Relaxed point defects in AgAu2 (Immm)

Each is one defect in a periodic cell, named by the atoms that it adds and removes. Nearby atoms may have rearranged, and its site needn't be the most stable one. Unless it was free, the lattice is the bulk crystal's, which may come from another functional.

Cm in place of one Ag atom (Ag15Au32Cm, net moment 7.3 μB), relaxed in r2SCAN:
48
Lattice="-5.7707 8.3197 0 -5.7707 -8.3197 0 5.7707 0 8.716" pbc="T T T"
Ag -5.771 -4.191 0
Ag -2.885 -4.16 0
Ag -8.558 0 0
Ag -5.771 0 0
Ag -2.983 0 0
Cm 0 0 0
Ag -5.771 4.191 0
Ag -2.885 4.16 0
Au -7.2 -2.103 1.442
Au -4.341 -2.103 1.442
Au -7.2 2.103 1.442
Au -4.341 2.103 1.442
Au -4.29 -6.21 1.478
Au -1.481 -2.11 1.478
Au -1.481 2.11 1.478
Au -4.29 6.21 1.478
Au -5.771 -4.171 2.917
Au -2.885 -4.16 2.941
Au -8.666 0 2.917
Au -5.771 0 2.851
Au -2.875 0 2.917
Au -5.771 4.171 2.917
Au -2.885 4.16 2.941
Au 0 0 2.992
Ag -7.208 -2.075 4.33
Ag -4.333 -2.075 4.33
Ag -7.208 2.075 4.33
Ag -4.333 2.075 4.33
Ag -1.438 -2.075 4.386
Ag 1.438 -2.075 4.386
Ag -1.438 2.075 4.386
Ag 1.438 2.075 4.386
Au -5.771 0 5.724
Au -2.885 -4.16 5.775
Au 0 -4.171 5.799
Au -2.896 0 5.799
Au 2.896 0 5.799
Au -2.885 4.16 5.775
Au 0 4.171 5.799
Au 0 0 5.865
Au -1.481 -6.21 7.238
Au -4.29 -2.11 7.238
Au -4.29 2.11 7.238
Au -1.481 6.21 7.238
Au -1.43 -2.103 7.274
Au 1.43 -2.103 7.274
Au -1.43 2.103 7.274
Au 1.43 2.103 7.274
